Relaxed structures from a DFT study of an adlayer of NO on Si-terminated IrSi(011) (axes b < a < c)

They can include metastable forms and reference structures, such as a clean host or a free molecule. Learned potentials proposed many of the starting structures, and made any amorphous part.

A slab (Ir48N6O6Si48), relaxed in rev-vdW-DF2 with the first 48 atoms held:
108
Lattice="13.176 0 0 -5.5698 11.9409 0 0 0 22.5" pbc="T T F"
Si 6.923 2.416 6
Si -0.296 2.818 6
Si 2.237 5.401 6
Si 8.194 5.803 6
Si -2.449 8.386 6
Si 3.507 8.788 6
Si 6.04 11.371 6
Si -1.179 11.774 6
Ir 0.398 0.6 6.788
Ir 4.62 2.107 6.788
Ir 8.888 3.585 6.788
Ir -0.066 5.092 6.788
Ir 4.201 6.571 6.788
Ir 8.423 8.078 6.788
Ir -0.485 9.556 6.788
Ir 3.737 11.063 6.788
Ir 6.696 0.194 7.05
Ir 10.963 1.672 7.05
Ir 2.009 3.179 7.05
Ir 6.277 4.657 7.05
Ir -2.677 6.164 7.05
Ir 1.59 7.643 7.05
Ir 5.812 9.15 7.05
Ir -3.096 10.628 7.05
Si 2.703 0.961 7.837
Si 8.66 1.364 7.837
Si 11.193 3.947 7.837
Si 3.973 4.349 7.837
Si 6.506 6.932 7.837
Si -0.713 7.334 7.837
Si 1.82 9.917 7.837
Si 7.777 10.319 7.837
Si 12.434 0.724 8.916
Si 5.215 1.126 8.916
Si 7.747 3.709 8.916
Si 0.528 4.111 8.916
Si 3.061 6.694 8.916
Si 9.018 7.096 8.916
Si -1.625 9.68 8.916
Si 4.331 10.082 8.916
Ir 10.131 0.415 9.704
Ir 1.222 1.894 9.704
Ir 5.444 3.401 9.704
Ir 9.712 4.879 9.704
Ir 0.758 6.386 9.704
Ir 5.025 7.864 9.704
Ir -3.929 9.371 9.704
Ir 0.339 10.849 9.704
Ir -1.362 2.971 9.866
Ir 7.135 5.967 9.881
Ir 2.441 8.941 9.867
Ir -2.238 11.938 9.88
Ir 7.486 1.459 9.999
Ir 2.821 4.473 9.995
Ir -1.887 7.43 9.999
Ir 6.624 10.444 9.995
Si 9.515 2.651 10.603
Si 4.842 5.652 10.614
Si 0.142 8.621 10.603
Si -4.531 11.622 10.614
Si 3.506 2.217 10.796
Si -1.188 5.208 10.766
Si 7.31 8.188 10.796
Si 2.615 11.178 10.766
Si 5.989 2.362 11.85
Si 8.546 4.982 11.821
Si -3.384 8.333 11.85
Si -0.827 10.952 11.821
Si 0.078 2.081 11.884
Si 1.324 5.287 11.88
Si 3.881 8.052 11.884
Si 5.127 11.258 11.88
Ir 10.919 1.713 12.294
Ir 6.24 4.74 12.319
Ir 1.546 7.683 12.294
Ir -3.133 10.711 12.319
Ir 8.206 2.628 12.573
Ir 2.136 3.029 12.587
Ir 3.546 5.7 12.573
Ir -1.167 8.599 12.573
Ir 5.94 8.999 12.586
Ir 7.349 11.671 12.573
Ir 6.574 0.052 12.943
Ir -0.582 4.32 12.871
Ir -2.799 6.023 12.943
Ir 3.221 10.291 12.871
Ir 4.221 1.443 13.243
Ir 8.025 7.413 13.243
Si 9.164 0.635 13.625
Si 1.89 0.766 13.6
Si 10.31 3.619 13.6
Si -0.209 6.605 13.625
Si 5.694 6.737 13.6
Si 0.937 9.589 13.6
Si 4.481 3.778 13.719
Si 8.284 9.748 13.72
N 0.425 0.163 14.505
N 5.534 0.606 14.515
N 8.885 2.971 14.542
N 4.229 6.133 14.505
N 9.337 6.575 14.515
N -0.488 8.942 14.542
O 9.046 1.611 15.054
O 4.354 4.806 15.1
O -0.327 7.581 15.054
O -5.019 10.776 15.1
O 5.688 0.541 15.688
O 9.491 6.511 15.688

A slab (Ir48N6O6Si48), relaxed in rev-vdW-DF2 with the first 48 atoms held:
108
Lattice="13.176 0 0 -5.5698 11.9409 0 0 0 22.5" pbc="T T F"
Si 6.923 2.416 6
Si -0.296 2.818 6
Si 2.237 5.401 6
Si 8.194 5.803 6
Si -2.449 8.386 6
Si 3.507 8.788 6
Si 6.04 11.371 6
Si -1.179 11.774 6
Ir 0.398 0.6 6.788
Ir 4.62 2.107 6.788
Ir 8.888 3.585 6.788
Ir -0.066 5.092 6.788
Ir 4.201 6.571 6.788
Ir 8.423 8.078 6.788
Ir -0.485 9.556 6.788
Ir 3.737 11.063 6.788
Ir 6.696 0.194 7.05
Ir 10.963 1.672 7.05
Ir 2.009 3.179 7.05
Ir 6.277 4.657 7.05
Ir -2.677 6.164 7.05
Ir 1.59 7.643 7.05
Ir 5.812 9.15 7.05
Ir -3.096 10.628 7.05
Si 2.703 0.961 7.837
Si 8.66 1.364 7.837
Si 11.193 3.947 7.837
Si 3.973 4.349 7.837
Si 6.506 6.932 7.837
Si -0.713 7.334 7.837
Si 1.82 9.917 7.837
Si 7.777 10.319 7.837
Si 12.434 0.724 8.916
Si 5.215 1.126 8.916
Si 7.747 3.709 8.916
Si 0.528 4.111 8.916
Si 3.061 6.694 8.916
Si 9.018 7.096 8.916
Si -1.625 9.68 8.916
Si 4.331 10.082 8.916
Ir 10.131 0.415 9.704
Ir 1.222 1.894 9.704
Ir 5.444 3.401 9.704
Ir 9.712 4.879 9.704
Ir 0.758 6.386 9.704
Ir 5.025 7.864 9.704
Ir -3.929 9.371 9.704
Ir 0.339 10.849 9.704
Ir 2.818 4.507 9.929
Ir 7.108 5.937 9.905
Ir -1.863 7.482 9.947
Ir 2.436 8.93 9.925
Ir 6.629 10.441 9.924
Ir -2.258 11.892 9.925
Ir 7.505 1.518 9.97
Ir -1.361 2.968 9.968
Si 3.513 2.266 10.585
Si 4.826 5.629 10.641
Si 9.52 2.651 10.68
Si -1.186 5.261 10.678
Si 7.28 8.219 10.724
Si 0.142 8.607 10.688
Si 2.608 11.245 10.654
Si -4.586 11.58 10.737
Si 3.829 7.922 11.841
Si -3.392 8.274 11.829
Si 0.023 1.96 11.872
Si 5.994 2.284 11.89
Si 8.478 4.962 11.86
Si 1.248 5.308 11.854
Si -0.82 10.845 11.885
Si 5.157 11.282 11.899
Ir 10.847 1.588 12.385
Ir 2.14 3.039 12.393
Ir 6.138 4.635 12.408
Ir -2.705 6.017 12.368
Ir 1.444 7.635 12.446
Ir 4.066 1.098 12.534
Ir -3.203 10.641 12.495
Ir 8.221 2.698 12.63
Ir 3.48 5.659 12.594
Ir -1.202 8.614 12.643
Ir 5.862 9.067 12.554
Ir 3.207 10.102 12.569
Ir 1.205 11.929 12.563
Ir -0.628 4.101 12.666
Ir 7.873 7.159 12.762
Ir 7.434 11.715 12.832
Si 8.117 9.437 13.414
Si 5.598 6.803 13.526
Si 1.793 0.88 13.571
Si 1.044 9.77 13.851
N 3.454 2.486 13.958
Si 4.531 3.97 14.012
Si 10.471 4.389 14.029
Si -0.186 6.812 13.987
N 2.707 11.49 14.011
Si 9.345 1.075 14.057
N 9.03 3.401 14.409
N -0.404 5.088 14.433
N 4.146 6.309 14.51
N -0.533 9.2 14.523
O 2.641 1.723 14.909
O 2.046 10.713 15.033
O 9.129 2.22 15.298
O -1.568 4.726 15.261
O 4.253 5.061 15.276
O -0.408 7.93 15.258

A slab (Ir48N6O6Si48), relaxed in rev-vdW-DF2 with the first 48 atoms held:
108
Lattice="13.176 0 0 -5.5698 11.9409 0 0 0 22.5" pbc="T T F"
Si 6.923 2.416 6
Si -0.296 2.818 6
Si 2.237 5.401 6
Si 8.194 5.803 6
Si -2.449 8.386 6
Si 3.507 8.788 6
Si 6.04 11.371 6
Si -1.179 11.774 6
Ir 0.398 0.6 6.788
Ir 4.62 2.107 6.788
Ir 8.888 3.585 6.788
Ir -0.066 5.092 6.788
Ir 4.201 6.571 6.788
Ir 8.423 8.078 6.788
Ir -0.485 9.556 6.788
Ir 3.737 11.063 6.788
Ir 6.696 0.194 7.05
Ir 10.963 1.672 7.05
Ir 2.009 3.179 7.05
Ir 6.277 4.657 7.05
Ir -2.677 6.164 7.05
Ir 1.59 7.643 7.05
Ir 5.812 9.15 7.05
Ir -3.096 10.628 7.05
Si 2.703 0.961 7.837
Si 8.66 1.364 7.837
Si 11.193 3.947 7.837
Si 3.973 4.349 7.837
Si 6.506 6.932 7.837
Si -0.713 7.334 7.837
Si 1.82 9.917 7.837
Si 7.777 10.319 7.837
Si 12.434 0.724 8.916
Si 5.215 1.126 8.916
Si 7.747 3.709 8.916
Si 0.528 4.111 8.916
Si 3.061 6.694 8.916
Si 9.018 7.096 8.916
Si -1.625 9.68 8.916
Si 4.331 10.082 8.916
Ir 10.131 0.415 9.704
Ir 1.222 1.894 9.704
Ir 5.444 3.401 9.704
Ir 9.712 4.879 9.704
Ir 0.758 6.386 9.704
Ir 5.025 7.864 9.704
Ir -3.929 9.371 9.704
Ir 0.339 10.849 9.704
Ir 7.129 5.961 9.866
Ir -2.244 11.931 9.866
Ir 7.521 1.525 9.978
Ir -1.358 2.976 9.966
Ir 2.807 4.457 9.972
Ir -1.852 7.495 9.978
Ir 2.446 8.946 9.965
Ir 6.61 10.427 9.972
Si 4.83 5.635 10.584
Si -4.543 11.606 10.584
Si 9.521 2.664 10.685
Si -1.185 5.27 10.695
Si 0.148 8.634 10.685
Si 2.618 11.241 10.695
Si 3.512 2.213 10.803
Si 7.316 8.183 10.803
Si 0.012 1.945 11.879
Si 6.047 2.347 11.893
Si 8.518 5.01 11.866
Si 1.281 5.24 11.859
Si 3.816 7.916 11.879
Si -3.326 8.318 11.893
Si -0.855 10.98 11.865
Si 5.084 11.21 11.859
Ir 10.848 1.531 12.332
Ir 6.224 4.713 12.289
Ir 1.475 7.502 12.333
Ir -3.149 10.683 12.289
Ir 6.664 0.075 12.395
Ir -2.709 6.046 12.395
Ir 2.042 3.011 12.566
Ir 3.54 5.601 12.555
Ir 5.845 8.981 12.565
Ir 7.343 11.572 12.555
Ir 8.287 2.715 12.674
Ir -0.646 4.115 12.675
Ir -1.086 8.685 12.674
Ir 3.157 10.085 12.675
Ir 4.157 1.315 12.925
Ir 7.96 7.285 12.925
Si 1.831 0.722 13.571
Si 4.45 3.611 13.629
Si 5.634 6.692 13.571
Si 8.254 9.582 13.629
Si 9.392 0.947 14.04
Si 0.018 6.917 14.04
Si 10.505 4.456 14.075
Si 1.131 10.425 14.075
N 9.151 3.338 14.411
N -0.401 5.21 14.401
N -0.223 9.307 14.412
N 3.402 11.181 14.401
N 0.407 0.004 14.501
N 4.212 5.973 14.501
O 4.378 4.632 15.035
O 8.183 10.603 15.035
O 9.313 2.153 15.261
O -1.515 4.841 15.284
O -0.061 8.124 15.262
O 2.288 10.811 15.283

A slab (Ir48N6O6Si48), relaxed in rev-vdW-DF2 with the first 48 atoms held:
108
Lattice="13.176 0 0 -5.5698 11.9409 0 0 0 22.5" pbc="T T F"
Si 6.923 2.416 6
Si -0.296 2.818 6
Si 2.237 5.401 6
Si 8.194 5.803 6
Si -2.449 8.386 6
Si 3.507 8.788 6
Si 6.04 11.371 6
Si -1.179 11.774 6
Ir 0.398 0.6 6.788
Ir 4.62 2.107 6.788
Ir 8.888 3.585 6.788
Ir -0.066 5.092 6.788
Ir 4.201 6.571 6.788
Ir 8.423 8.078 6.788
Ir -0.485 9.556 6.788
Ir 3.737 11.063 6.788
Ir 6.696 0.194 7.05
Ir 10.963 1.672 7.05
Ir 2.009 3.179 7.05
Ir 6.277 4.657 7.05
Ir -2.677 6.164 7.05
Ir 1.59 7.643 7.05
Ir 5.812 9.15 7.05
Ir -3.096 10.628 7.05
Si 2.703 0.961 7.837
Si 8.66 1.364 7.837
Si 11.193 3.947 7.837
Si 3.973 4.349 7.837
Si 6.506 6.932 7.837
Si -0.713 7.334 7.837
Si 1.82 9.917 7.837
Si 7.777 10.319 7.837
Si 12.434 0.724 8.916
Si 5.215 1.126 8.916
Si 7.747 3.709 8.916
Si 0.528 4.111 8.916
Si 3.061 6.694 8.916
Si 9.018 7.096 8.916
Si -1.625 9.68 8.916
Si 4.331 10.082 8.916
Ir 10.131 0.415 9.704
Ir 1.222 1.894 9.704
Ir 5.444 3.401 9.704
Ir 9.712 4.879 9.704
Ir 0.758 6.386 9.704
Ir 5.025 7.864 9.704
Ir -3.929 9.371 9.704
Ir 0.339 10.849 9.704
Ir 2.818 4.48 9.91
Ir 7.096 5.941 9.916
Ir -1.866 7.479 9.945
Ir 2.433 8.926 9.928
Ir 6.606 10.434 9.929
Ir -2.228 11.922 9.925
Ir 7.512 1.519 9.961
Ir -1.357 2.967 9.97
Si 3.501 2.277 10.646
Si -4.549 11.6 10.578
Si 9.522 2.659 10.686
Si -1.173 5.263 10.678
Si 4.798 5.609 10.713
Si 7.291 8.2 10.742
Si 0.141 8.599 10.688
Si 2.598 11.24 10.651
Si 6.029 2.31 11.846
Si 3.801 7.9 11.848
Si -3.399 8.294 11.85
Si 0.012 1.924 11.89
Si 8.468 4.984 11.874
Si 1.318 5.327 11.892
Si -0.831 10.827 11.856
Si 5.078 11.269 11.866
Ir 10.838 1.571 12.368
Ir 2.063 3.058 12.419
Ir -2.71 6.024 12.36
Ir -3.256 10.666 12.389
Ir 6.157 4.658 12.514
Ir 1.444 7.638 12.464
Ir 5.862 9.053 12.522
Ir 7.376 11.592 12.531
Ir 1.198 11.92 12.549
Ir 4.128 1.055 12.588
Ir 8.224 2.705 12.636
Ir -0.622 4.107 12.649
Ir -1.207 8.615 12.648
Ir 3.186 10.087 12.575
Ir 3.575 5.69 12.749
Ir 7.894 7.2 12.835
Si 5.541 6.86 13.431
Si 4.244 3.472 13.52
Si 8.093 9.449 13.575
Si 1.03 9.788 13.865
Si 2.145 1.306 14.011
Si 10.48 4.392 14.014
Si -0.177 6.82 13.999
N 2.698 11.494 14.011
N -4.291 11.626 13.951
Si 9.346 1.074 14.057
N 9.038 3.408 14.411
N -0.403 5.097 14.425
N 4.437 1.944 14.502
N -0.545 9.206 14.523
O -4.655 10.575 14.909
O 2.033 10.726 15.041
O 3.268 1.503 15.266
O 9.146 2.229 15.294
O -1.568 4.732 15.251
O -0.421 7.936 15.266

A slab (Ir48N8O8Si48), relaxed in rev-vdW-DF2 with the first 48 atoms held:
112
Lattice="13.176 0 0 -5.5698 11.9409 0 0 0 22.5" pbc="T T F"
Si 6.923 2.416 6
Si -0.296 2.818 6
Si 2.237 5.401 6
Si 8.194 5.803 6
Si -2.449 8.386 6
Si 3.507 8.788 6
Si 6.04 11.371 6
Si -1.179 11.774 6
Ir 0.398 0.6 6.788
Ir 4.62 2.107 6.788
Ir 8.888 3.585 6.788
Ir -0.066 5.092 6.788
Ir 4.201 6.571 6.788
Ir 8.423 8.078 6.788
Ir -0.485 9.556 6.788
Ir 3.737 11.063 6.788
Ir 6.696 0.194 7.05
Ir 10.963 1.672 7.05
Ir 2.009 3.179 7.05
Ir 6.277 4.657 7.05
Ir -2.677 6.164 7.05
Ir 1.59 7.643 7.05
Ir 5.812 9.15 7.05
Ir -3.096 10.628 7.05
Si 2.703 0.961 7.837
Si 8.66 1.364 7.837
Si 11.193 3.947 7.837
Si 3.973 4.349 7.837
Si 6.506 6.932 7.837
Si -0.713 7.334 7.837
Si 1.82 9.917 7.837
Si 7.777 10.319 7.837
Si 12.434 0.724 8.916
Si 5.215 1.126 8.916
Si 7.747 3.709 8.916
Si 0.528 4.111 8.916
Si 3.061 6.694 8.916
Si 9.018 7.096 8.916
Si -1.625 9.68 8.916
Si 4.331 10.082 8.916
Ir 10.131 0.415 9.704
Ir 1.222 1.894 9.704
Ir 5.444 3.401 9.704
Ir 9.712 4.879 9.704
Ir 0.758 6.386 9.704
Ir 5.025 7.864 9.704
Ir -3.929 9.371 9.704
Ir 0.339 10.849 9.704
Ir 7.512 1.511 9.971
Ir -1.364 2.969 9.971
Ir 2.825 4.496 9.971
Ir 7.125 5.954 9.971
Ir -1.861 7.481 9.971
Ir 2.439 8.939 9.971
Ir 6.629 10.466 9.971
Ir -2.248 11.924 9.971
Si 3.513 2.277 10.687
Si 9.51 2.654 10.687
Si -1.173 5.263 10.687
Si 4.824 5.639 10.687
Si 7.316 8.248 10.687
Si 0.137 8.624 10.687
Si 2.63 11.233 10.687
Si -4.549 11.609 10.687
Si -0.034 1.929 11.869
Si 6.007 2.277 11.868
Si 8.455 4.914 11.868
Si 1.321 5.262 11.868
Si 3.769 7.899 11.869
Si -3.366 8.247 11.868
Si -0.918 10.884 11.868
Si 5.124 11.232 11.868
Ir 6.624 0.023 12.35
Ir 10.838 1.534 12.35
Ir 1.937 3.008 12.35
Ir 6.152 4.52 12.35
Ir -2.749 5.993 12.35
Ir 1.466 7.505 12.349
Ir 5.74 8.978 12.35
Ir -3.221 10.49 12.35
Ir 4.028 1.148 12.681
Ir 8.269 2.644 12.681
Ir -0.658 4.134 12.681
Ir 3.583 5.628 12.681
Ir 7.831 7.119 12.681
Ir -1.103 8.614 12.681
Ir 3.145 10.104 12.681
Ir 7.386 11.599 12.681
Si 9.396 0.925 14.062
Si 1.995 1.442 14.063
Si 4.709 3.91 14.062
Si 10.484 4.428 14.062
Si 0.024 6.896 14.063
Si 5.798 7.412 14.062
Si 8.513 9.881 14.062
Si 1.112 10.399 14.063
N 0.649 0.314 14.412
N 4.255 2.213 14.412
N 9.138 3.299 14.412
N -0.431 5.199 14.412
N 4.451 6.284 14.412
N 8.058 8.184 14.412
N -0.234 9.27 14.411
N 3.372 11.169 14.412
O 3.127 1.878 15.282
O 9.311 2.135 15.282
O -1.559 4.864 15.281
O 4.623 5.12 15.281
O 6.93 7.848 15.281
O -0.061 8.106 15.282
O 2.244 10.834 15.282
O -4.748 11.091 15.282

A slab (Ir48N8O8Si48), relaxed in rev-vdW-DF2 with the first 48 atoms held:
112
Lattice="13.176 0 0 -5.5698 11.9409 0 0 0 22.5" pbc="T T F"
Si 6.923 2.416 6
Si -0.296 2.818 6
Si 2.237 5.401 6
Si 8.194 5.803 6
Si -2.449 8.386 6
Si 3.507 8.788 6
Si 6.04 11.371 6
Si -1.179 11.774 6
Ir 0.398 0.6 6.788
Ir 4.62 2.107 6.788
Ir 8.888 3.585 6.788
Ir -0.066 5.092 6.788
Ir 4.201 6.571 6.788
Ir 8.423 8.078 6.788
Ir -0.485 9.556 6.788
Ir 3.737 11.063 6.788
Ir 6.696 0.194 7.05
Ir 10.963 1.672 7.05
Ir 2.009 3.179 7.05
Ir 6.277 4.657 7.05
Ir -2.677 6.164 7.05
Ir 1.59 7.643 7.05
Ir 5.812 9.15 7.05
Ir -3.096 10.628 7.05
Si 2.703 0.961 7.837
Si 8.66 1.364 7.837
Si 11.193 3.947 7.837
Si 3.973 4.349 7.837
Si 6.506 6.932 7.837
Si -0.713 7.334 7.837
Si 1.82 9.917 7.837
Si 7.777 10.319 7.837
Si 12.434 0.724 8.916
Si 5.215 1.126 8.916
Si 7.747 3.709 8.916
Si 0.528 4.111 8.916
Si 3.061 6.694 8.916
Si 9.018 7.096 8.916
Si -1.625 9.68 8.916
Si 4.331 10.082 8.916
Ir 10.131 0.415 9.704
Ir 1.222 1.894 9.704
Ir 5.444 3.401 9.704
Ir 9.712 4.879 9.704
Ir 0.758 6.386 9.704
Ir 5.025 7.864 9.704
Ir -3.929 9.371 9.704
Ir 0.339 10.849 9.704
Ir 2.807 4.477 9.927
Ir -2.25 11.912 9.947
Ir 7.508 1.519 9.97
Ir -1.363 2.966 9.969
Ir 7.126 5.944 9.96
Ir -1.861 7.475 9.963
Ir 2.441 8.939 9.969
Ir 6.621 10.464 9.968
Si 4.832 5.62 10.637
Si 3.504 2.266 10.684
Si 9.507 2.652 10.692
Si -1.176 5.253 10.685
Si 7.308 8.249 10.671
Si 0.143 8.614 10.684
Si 2.622 11.237 10.685
Si -4.553 11.606 10.673
Si -0.896 10.841 11.842
Si 0.005 1.923 11.879
Si 5.976 2.312 11.888
Si 8.431 4.895 11.865
Si 1.281 5.256 11.855
Si 3.78 7.903 11.88
Si -3.353 8.25 11.854
Si 5.108 11.244 11.865
Ir 6.628 0.03 12.35
Ir -2.749 5.974 12.342
Ir 1.46 7.494 12.349
Ir -3.22 10.51 12.34
Ir 10.835 1.559 12.355
Ir 2.048 3.035 12.438
Ir 5.767 8.984 12.362
Ir 6.047 4.619 12.531
Ir 4.035 1.059 12.644
Ir 3.564 5.645 12.561
Ir 7.863 7.095 12.629
Ir 8.218 2.663 12.675
Ir -0.648 4.103 12.678
Ir -1.106 8.599 12.677
Ir 3.15 10.104 12.674
Ir 7.362 11.586 12.659
Si 4.19 3.574 13.856
Si 9.375 0.933 14.05
Si 1.991 1.248 14.003
Si 10.471 4.386 14.041
N 5.031 5.793 14.007
Si 8.496 9.841 14.024
Si 0.01 6.875 14.053
Si 5.929 7.427 14.067
Si 1.11 10.399 14.057
N 0.552 0.266 14.423
N 9.085 3.313 14.42
N -0.44 5.176 14.407
N 8.172 8.121 14.402
N -0.228 9.256 14.401
N 3.373 11.173 14.404
N 4.3 1.905 14.523
O 4.612 4.868 15.037
O 3.096 1.513 15.273
O 9.249 2.134 15.27
O -1.574 4.831 15.262
O 7.068 7.736 15.299
O -0.064 8.093 15.27
O 2.249 10.82 15.273
O -4.825 11.018 15.259

A slab (Ir48N8O8Si48), relaxed in rev-vdW-DF2 with the first 48 atoms held:
112
Lattice="13.176 0 0 -5.5698 11.9409 0 0 0 22.5" pbc="T T F"
Si 6.923 2.416 6
Si -0.296 2.818 6
Si 2.237 5.401 6
Si 8.194 5.803 6
Si -2.449 8.386 6
Si 3.507 8.788 6
Si 6.04 11.371 6
Si -1.179 11.774 6
Ir 0.398 0.6 6.788
Ir 4.62 2.107 6.788
Ir 8.888 3.585 6.788
Ir -0.066 5.092 6.788
Ir 4.201 6.571 6.788
Ir 8.423 8.078 6.788
Ir -0.485 9.556 6.788
Ir 3.737 11.063 6.788
Ir 6.696 0.194 7.05
Ir 10.963 1.672 7.05
Ir 2.009 3.179 7.05
Ir 6.277 4.657 7.05
Ir -2.677 6.164 7.05
Ir 1.59 7.643 7.05
Ir 5.812 9.15 7.05
Ir -3.096 10.628 7.05
Si 2.703 0.961 7.837
Si 8.66 1.364 7.837
Si 11.193 3.947 7.837
Si 3.973 4.349 7.837
Si 6.506 6.932 7.837
Si -0.713 7.334 7.837
Si 1.82 9.917 7.837
Si 7.777 10.319 7.837
Si 12.434 0.724 8.916
Si 5.215 1.126 8.916
Si 7.747 3.709 8.916
Si 0.528 4.111 8.916
Si 3.061 6.694 8.916
Si 9.018 7.096 8.916
Si -1.625 9.68 8.916
Si 4.331 10.082 8.916
Ir 10.131 0.415 9.704
Ir 1.222 1.894 9.704
Ir 5.444 3.401 9.704
Ir 9.712 4.879 9.704
Ir 0.758 6.386 9.704
Ir 5.025 7.864 9.704
Ir -3.929 9.371 9.704
Ir 0.339 10.849 9.704
Ir 7.504 1.506 9.934
Ir -1.359 2.99 9.96
Ir 2.824 4.5 9.966
Ir 7.128 5.959 9.966
Ir -1.853 7.47 10.002
Ir 2.438 8.942 9.951
Ir 6.626 10.468 9.969
Ir -2.255 11.92 9.968
Si 9.506 2.649 10.645
Si 3.499 2.282 10.669
Si 4.827 5.636 10.683
Si 7.323 8.248 10.696
Si 0.126 8.634 10.707
Si 2.636 11.23 10.664
Si -4.555 11.607 10.686
Si -1.152 5.247 10.773
Si -0.039 1.921 11.844
Si 5.934 2.302 11.84
Si 8.461 4.92 11.852
Si 1.316 5.301 11.87
Si 3.809 7.908 11.856
Si -3.332 8.195 11.891
Si -0.929 10.9 11.859
Si 5.099 11.251 11.871
Ir 6.633 0.079 12.29
Ir 1.914 3.011 12.332
Ir 1.521 7.563 12.33
Ir -3.233 10.46 12.338
Ir 10.827 1.636 12.388
Ir 6.146 4.533 12.352
Ir 5.766 8.996 12.362
Ir -2.686 5.907 12.466
Ir 8.185 2.604 12.614
Ir 3.996 1.154 12.667
Ir 3.582 5.639 12.673
Ir 7.857 7.099 12.679
Ir -1.09 8.639 12.746
Ir 3.132 10.097 12.659
Ir 7.356 11.608 12.667
Ir -0.568 4.151 12.918
Si 10.218 3.778 13.542
Si 9.272 0.85 13.982
Si 8.482 9.865 14.042
Si 1.1 10.569 14.046
Si 1.979 1.447 14.053
Si 4.696 3.917 14.059
Si 5.813 7.41 14.061
Si 0.316 7.285 14.209
N 0.64 0.311 14.392
N 4.234 2.224 14.402
N 4.458 6.294 14.404
N 8.086 8.159 14.424
N -0.267 9.517 14.438
N 3.416 11.091 14.42
N 8.82 3.205 14.55
N -0.185 4.656 14.644
O 0.08 5.815 15.153
O 3.099 1.889 15.275
O 9.017 1.952 15.251
O 4.606 5.127 15.277
O 6.952 7.813 15.28
O 2.244 10.829 15.272
O -4.77 11.084 15.255
O 0.097 8.445 15.4

A slab (Ir48N8O8Si48), relaxed in rev-vdW-DF2 with the first 48 atoms held:
112
Lattice="13.176 0 0 -5.5698 11.9409 0 0 0 22.5" pbc="T T F"
Si 6.923 2.416 6
Si -0.296 2.818 6
Si 2.237 5.401 6
Si 8.194 5.803 6
Si -2.449 8.386 6
Si 3.507 8.788 6
Si 6.04 11.371 6
Si -1.179 11.774 6
Ir 0.398 0.6 6.788
Ir 4.62 2.107 6.788
Ir 8.888 3.585 6.788
Ir -0.066 5.092 6.788
Ir 4.201 6.571 6.788
Ir 8.423 8.078 6.788
Ir -0.485 9.556 6.788
Ir 3.737 11.063 6.788
Ir 6.696 0.194 7.05
Ir 10.963 1.672 7.05
Ir 2.009 3.179 7.05
Ir 6.277 4.657 7.05
Ir -2.677 6.164 7.05
Ir 1.59 7.643 7.05
Ir 5.812 9.15 7.05
Ir -3.096 10.628 7.05
Si 2.703 0.961 7.837
Si 8.66 1.364 7.837
Si 11.193 3.947 7.837
Si 3.973 4.349 7.837
Si 6.506 6.932 7.837
Si -0.713 7.334 7.837
Si 1.82 9.917 7.837
Si 7.777 10.319 7.837
Si 12.434 0.724 8.916
Si 5.215 1.126 8.916
Si 7.747 3.709 8.916
Si 0.528 4.111 8.916
Si 3.061 6.694 8.916
Si 9.018 7.096 8.916
Si -1.625 9.68 8.916
Si 4.331 10.082 8.916
Ir 10.131 0.415 9.704
Ir 1.222 1.894 9.704
Ir 5.444 3.401 9.704
Ir 9.712 4.879 9.704
Ir 0.758 6.386 9.704
Ir 5.025 7.864 9.704
Ir -3.929 9.371 9.704
Ir 0.339 10.849 9.704
Ir 7.498 1.51 9.938
Ir 2.808 4.479 9.926
Ir 2.446 8.941 9.941
Ir -2.255 11.909 9.945
Ir -1.36 2.991 9.955
Ir 7.13 5.947 9.958
Ir -1.863 7.458 9.983
Ir 6.621 10.467 9.97
Si 4.842 5.611 10.638
Si 3.49 2.266 10.681
Si 9.504 2.646 10.65
Si 7.315 8.249 10.678
Si 0.135 8.62 10.668
Si 2.626 11.23 10.669
Si -4.556 11.61 10.676
Si -1.175 5.246 10.773
Si -0.899 10.848 11.841
Si 0.008 1.94 11.879
Si 5.906 2.317 11.865
Si 8.437 4.896 11.851
Si 1.278 5.279 11.855
Si 3.837 7.896 11.857
Si -3.339 8.21 11.87
Si 5.092 11.256 11.869
Ir 6.652 0.059 12.325
Ir 1.523 7.55 12.29
Ir -3.23 10.485 12.33
Ir 10.821 1.648 12.394
Ir 2.042 3.042 12.449
Ir 5.797 8.999 12.374
Ir 6.046 4.616 12.544
Ir -2.714 5.91 12.482
Ir 4.012 1.051 12.644
Ir 8.137 2.635 12.608
Ir 3.566 5.649 12.555
Ir 7.875 7.072 12.633
Ir 3.148 10.072 12.647
Ir 7.339 11.608 12.647
Ir -1.097 8.605 12.688
Ir -0.588 4.136 12.826
Si 10.235 3.754 13.567
Si 9.204 0.826 13.947
Si 4.183 3.577 13.86
Si 1.978 1.253 14.01
N 5.029 5.797 14.005
Si 8.465 9.826 14.002
Si 1.108 10.437 14.027
Si 0.206 7.097 14.065
Si 5.936 7.425 14.07
N 0.543 0.266 14.412
N -0.294 5.338 14.429
N 8.19 8.098 14.411
N -0.261 9.364 14.419
N 3.413 11.058 14.416
N 4.285 1.904 14.52
N 8.791 3.207 14.537
O 4.596 4.879 15.037
O 8.955 1.937 15.214
O -4.85 11.006 15.234
O 3.083 1.512 15.279
O 7.082 7.711 15.3
O 0.03 8.215 15.322
O 2.249 10.738 15.255
O -0.497 4.908 15.56
